Relaxed surfaces of AgMgGaSe3 (C2221)

Miller indices refer to the conventional cell with roughly a = 17.1 Å, b = 6.0 Å, c = 5.9 Å. A slab's termination, or an adsorbate's site, needn't be the most stable one. Unless it was free, the lattice is the bulk crystal's, which may come from another functional.

A (310) slab (6 Ag, 6 Ga, 6 Mg and 18 Se atoms), relaxed in r2SCAN+rVV10:
36
Lattice="5.8891 0 0 0 12.3707 0 0 0 24.8507" pbc="T T F"
Se 4.28 8.885 6.709
Se 4.684 0.891 7.217
Se 4.315 5.031 7.305
Ga 3.307 7.117 7.777
Ag 3.409 11.053 7.776
Mg 3.285 2.805 8.02
Ag 5.463 9.208 9.011
Ga 5.809 0.832 9.291
Mg 0.029 5.124 9.301
Se 1.504 7.222 9.306
Se 1.361 11.264 9.411
Se 1.231 2.892 9.452
Se 4.338 0.98 11.245
Ga 2.842 11.439 11.318
Se 4.204 9.441 11.354
Ag 2.936 3.242 11.463
Se 4.53 5.329 11.47
Mg 2.845 7.273 11.508
Mg 5.79 9.571 13.343
Ag 5.881 1.232 13.387
Se 1.585 11.515 13.381
Ga 5.787 5.405 13.533
Se 1.26 7.404 13.497
Se 1.393 3.494 13.606
Se 4.175 1.582 15.399
Se 4.306 5.581 15.44
Se 4.448 9.623 15.545
Mg 2.974 11.721 15.549
Ga 2.864 3.642 15.56
Ag 2.519 7.636 15.84
Mg 0.341 1.668 16.831
Ag 0.465 5.791 17.075
Ga 0.363 9.727 17.074
Se 1.371 11.813 17.545
Se 1.739 3.583 17.634
Se 1.335 7.959 18.141

A (310) slab (6 Ag, 6 Ga, 6 Mg and 18 Se atoms), relaxed in r2SCAN+rVV10:
36
Lattice="5.8891 0 0 0 12.3707 0 0 0 24.8454" pbc="T T F"
Se 1.187 1.917 6.91
Se 1.722 6.056 6.981
Se 1.525 10.453 7.357
Mg 0.323 4.166 7.709
Ag 0.403 8.051 7.82
Ga 0.309 0.025 7.918
Ag 2.661 2.238 9.041
Mg 2.812 6.259 9.222
Se 4.28 0.086 9.296
Ga 2.937 10.409 9.301
Se 4.243 8.414 9.383
Se 4.421 4.226 9.489
Se 1.278 6.318 11.337
Se 1.582 10.515 11.304
Ag 5.841 0.221 11.449
Se 1.411 2.432 11.42
Mg 5.858 8.509 11.371
Ga 5.791 4.335 11.481
Ga 2.846 2.511 13.364
Se 4.355 4.414 13.425
Ag 2.897 6.625 13.396
Se 4.222 0.528 13.508
Se 4.527 8.702 13.542
Mg 2.913 10.708 13.475
Se 1.477 2.621 15.356
Se 1.336 6.76 15.549
Ga 5.882 8.808 15.544
Se 1.298 10.803 15.462
Mg 5.756 0.588 15.623
Ag 5.606 4.608 15.805
Ga 3.254 6.821 16.927
Ag 3.348 11.166 17.025
Mg 3.268 2.681 17.136
Se 4.469 8.764 17.489
Se 4.667 0.791 17.865
Se 4.132 4.93 17.936

A (011) slab (10 Ag, 10 Ga, 10 Mg and 30 Se atoms), relaxed in r2SCAN+rVV10:
60
Lattice="8.4603 0 0 0 16.7354 0 0 0 23.2206" pbc="T T F"
Se 0.088 2.793 6.807
Se 4.613 8.424 6.778
Se 4.178 13.957 7.242
Se 0.336 14.048 7.314
Se 4.396 2.686 7.512
Se 0.081 8.258 7.46
Mg 2.103 3.765 7.818
Mg 6.613 3.912 7.825
Ag 2.511 9.325 7.924
Ga 6.434 9.283 7.881
Ag 6.455 14.961 7.921
Ga 2.304 15.091 8.006
Ag 0.052 1.868 9.217
Ag 4.412 7.382 9.175
Se 6.45 11.161 9.318
Se 2.207 5.735 9.429
Mg 0.116 12.62 9.412
Mg 4.363 12.653 9.431
Se 2.239 0.191 9.5
Ga 4.347 1.418 9.548
Ga 0.182 7.036 9.522
Se 6.407 0.174 9.646
Se 6.582 5.758 9.576
Se 2.254 11.211 9.683
Se 4.241 2.854 11.516
Mg 6.411 4.233 11.61
Mg 2.181 4.39 11.61
Se 0.194 8.388 11.557
Ga 2.181 9.783 11.61
Ag 6.411 9.815 11.61
Se 4.496 14.017 11.637
Se 8.325 14.017 11.583
Ag 2.181 15.297 11.61
Ga 6.411 15.505 11.61
Se 0.12 2.854 11.704
Se 4.167 8.388 11.664
Se 2.107 11.211 13.538
Se 6.415 0.174 13.574
Se 6.239 5.758 13.644
Se 2.122 0.191 13.72
Ga 0.014 1.418 13.673
Ga 4.179 7.036 13.699
Se 2.154 5.735 13.792
Mg 4.245 12.62 13.809
Mg 8.458 12.653 13.789
Se 6.371 11.161 13.903
Ag 4.309 1.868 14.003
Ag 8.409 7.382 14.046
Ga 2.057 15.091 15.214
Ag 1.85 9.325 15.297
Ga 6.388 9.283 15.34
Ag 6.367 14.961 15.299
Mg 2.258 3.765 15.403
Mg 6.208 3.912 15.396
Se 8.425 2.686 15.708
Se 4.28 8.258 15.761
Se 4.025 14.048 15.907
Se 0.183 13.957 15.979
Se 4.273 2.793 16.414
Se 8.209 8.424 16.443

A (201) slab (6 Ag, 6 Ga, 6 Mg and 18 Se atoms), relaxed in r2SCAN+rVV10 with the first 14 atoms held:
36
Lattice="6.0742 0 0 3.0371 10.2323 0 0 0 28.2506" pbc="T T F"
Ag 6.074 7.335 11.419
Se 1.612 5.342 12.016
Mg 6.074 3.367 12.227
Se 1.425 1.313 12.781
Ga 3.037 9.618 13.026
Se 4.423 7.69 13.469
Ga 3.037 5.762 13.913
Se 4.463 3.835 14.157
Mg 3.037 1.781 14.712
Se 7.686 10.039 14.922
Ag 6.074 8.045 15.519
Se 7.725 5.996 15.877
Ag 6.074 3.946 16.235
Se 1.612 1.952 16.832
Se 7.59 8.891 7.155
Se 1.535 4.603 7.868
Mg 6.467 6.907 8.038
Se 1.479 0.728 8.375
Ga 6.487 2.753 8.763
Ga 2.938 9.169 8.954
Se 4.38 7.2 9.382
Mg 3.077 5.102 9.89
Se 4.617 3.038 10.152
Ag 2.852 0.971 10.592
Se 7.758 9.377 11.055
Mg 0.003 0.006 17.023
Se 4.39 8.129 17.569
Ga 2.985 6.168 17.923
Se 4.416 4.244 18.272
Ga 2.95 2.373 18.809
Se 4.366 0.366 18.906
Mg 6.362 8.305 19.063
Ag 6.495 4.295 19.798
Se 7.845 6.551 19.92
Ag 6.179 1.378 20.225
Se 2.064 2.624 20.973

A (301) slab (12 Ag, 12 Ga, 12 Mg and 36 Se atoms), relaxed in r2SCAN+rVV10:
72
Lattice="6.0742 0 0 0 24.3353 0 0 0 24.7965" pbc="T T F"
Se 4.811 16.015 7
Se 4.411 19.989 6.985
Se 4.243 23.795 7.006
Se 4.737 7.516 7.243
Se 4.803 11.731 7.169
Se 4.452 3.334 7.272
Ag 3.528 13.915 7.813
Ga 3.32 1.415 7.925
Mg 3.358 5.615 7.926
Ag 3.431 9.732 7.914
Mg 3.378 17.762 7.875
Ga 3.34 21.765 7.933
Ag 5.815 23.655 9.148
Ga 5.966 11.665 9.167
Mg 5.974 15.591 9.168
Ag 5.777 19.597 9.203
Mg 6.053 3.509 9.309
Se 1.28 5.64 9.266
Ga 5.955 7.725 9.252
Se 1.302 9.624 9.329
Se 1.474 1.393 9.359
Se 1.432 13.555 9.376
Se 1.541 21.694 9.453
Se 1.488 17.675 9.569
Ag 2.969 5.475 11.276
Se 4.613 7.502 11.294
Se 4.686 11.66 11.26
Se 4.457 15.75 11.322
Se 4.555 3.297 11.395
Ag 2.986 9.678 11.354
Mg 3.005 13.581 11.388
Se 4.34 19.628 11.436
Se 4.343 23.536 11.362
Mg 2.938 1.337 11.505
Ga 2.931 17.571 11.514
Ga 2.929 21.544 11.465
Ga 5.966 3.45 13.331
Ga 5.968 7.423 13.283
Mg 5.976 23.657 13.291
Se 1.306 1.458 13.434
Se 1.303 5.366 13.36
Mg 6.042 11.413 13.408
Ag 6.023 15.316 13.443
Se 1.518 21.697 13.401
Se 1.42 9.244 13.475
Se 1.649 13.334 13.537
Se 1.576 17.492 13.502
Ag 6.006 19.519 13.521
Se 4.525 7.319 15.227
Se 4.578 3.3 15.344
Se 4.469 11.439 15.421
Se 4.511 23.601 15.438
Se 4.339 15.37 15.468
Ga 2.918 17.269 15.544
Se 4.317 19.354 15.531
Mg 3.016 21.485 15.487
Ag 2.778 1.339 15.648
Ag 2.74 5.397 15.594
Mg 2.937 9.403 15.629
Ga 2.929 13.329 15.629
Ga 0.303 3.229 16.864
Mg 0.341 7.232 16.922
Ag 0.393 15.262 16.883
Mg 0.321 19.379 16.871
Ga 0.283 23.579 16.872
Ag 0.491 11.079 16.984
Se 1.415 21.66 17.524
Se 1.766 13.263 17.628
Se 1.7 17.478 17.554
Se 1.206 1.199 17.791
Se 1.374 5.005 17.811
Se 1.774 8.979 17.796
